Relaxed crystal structures

Ti2WPt (Fm-3m), relaxed in r2SCAN:
{"group": "Fm-3m", "cell": {"a": 6.272}, "sites": [["Ti", "8c", 0.25, 0.25, 0.25], ["W", "4a", 0, 0, 0], ["Pt", "4b", 0.5, 0.5, 0.5]]}

Ti2GeSi (Pmc21), relaxed in r2SCAN:
{"group": "Pmc2_1", "cell": {"a": 3.676, "b": 5.05, "c": 6.601}, "sites": [["Ti", "2a", 0, 0.8753, 0.179], ["Ti", "2b", 0.5, 0.616, 0.8267], ["Si", "2a", 0, 0.4016, 0.051], ["Ge", "2b", 0.5, 0.0985, 0.9569]]}

Ti2GeSi (Amm2), relaxed in r2SCAN:
{"group": "Amm2", "cell": {"a": 3.633, "b": 3.563, "c": 9.473}, "sites": [["Ti", "2a", 0, 0, 0.14], ["Ti", "2b", 0.5, 0, 0.8542], ["Si", "2a", 0, 0, 0.4076], ["Ge", "2b", 0.5, 0, 0.5828]]}

Ti2TcIr (Fm-3m), relaxed in r2SCAN:
{"group": "Fm-3m", "cell": {"a": 6.172}, "sites": [["Ti", "8c", 0.25, 0.25, 0.25], ["Tc", "4a", 0, 0, 0], ["Ir", "4b", 0.5, 0.5, 0.5]]}

Ti2GeSi (P21/m), relaxed in r2SCAN:
{"group": "P2_1/m", "cell": {"a": 6.623, "b": 3.675, "c": 5.04, "beta": 90.23}, "sites": [["Ti", "2e", 0.1672, 0.25, 0.1261], ["Ti", "2e", 0.6872, 0.25, 0.3636], ["Si", "2e", 0.043, 0.25, 0.6421], ["Ge", "2e", 0.5505, 0.25, 0.8379]]}

Ti2MoSn (Cmcm), relaxed in r2SCAN:
{"group": "Cmcm", "cell": {"a": 6.262, "b": 9.515, "c": 4.601}, "sites": [["Ti", "8g", 0.2592, 0.8935, 0.25], ["Mo", "4c", 0, 0.6298, 0.25], ["Sn", "4c", 0, 0.1502, 0.25]]}

Ti2ReAl (Cmcm), relaxed in r2SCAN:
{"group": "Cmcm", "cell": {"a": 6.195, "b": 8.994, "c": 4.419}, "sites": [["Ti", "8g", 0.2544, 0.8839, 0.25], ["Re", "4c", 0, 0.6326, 0.25], ["Al", "4c", 0, 0.1417, 0.25]]}

Ti2ReIr (Cmcm), relaxed in r2SCAN:
{"group": "Cmcm", "cell": {"a": 6.19, "b": 8.758, "c": 4.369}, "sites": [["Ti", "8g", 0.2542, 0.8757, 0.25], ["Re", "4c", 0, 0.6268, 0.25], ["Ir", "4c", 0, 0.1238, 0.25]]}

Ti2ReIr (P4/mmm), relaxed in r2SCAN:
{"group": "P4/mmm", "cell": {"a": 3.098, "c": 6.199}, "sites": [["Ti", "2h", 0.5, 0.5, 0.243], ["Re", "1a", 0, 0, 0], ["Ir", "1b", 0, 0, 0.5]]}

Ti2ReIr (P4/mmm), relaxed in r2SCAN:
{"group": "P4/mmm", "cell": {"a": 4.375, "c": 3.097}, "sites": [["Ti", "2e", 0, 0.5, 0.5], ["Re", "1a", 0, 0, 0], ["Ir", "1c", 0.5, 0.5, 0]]}
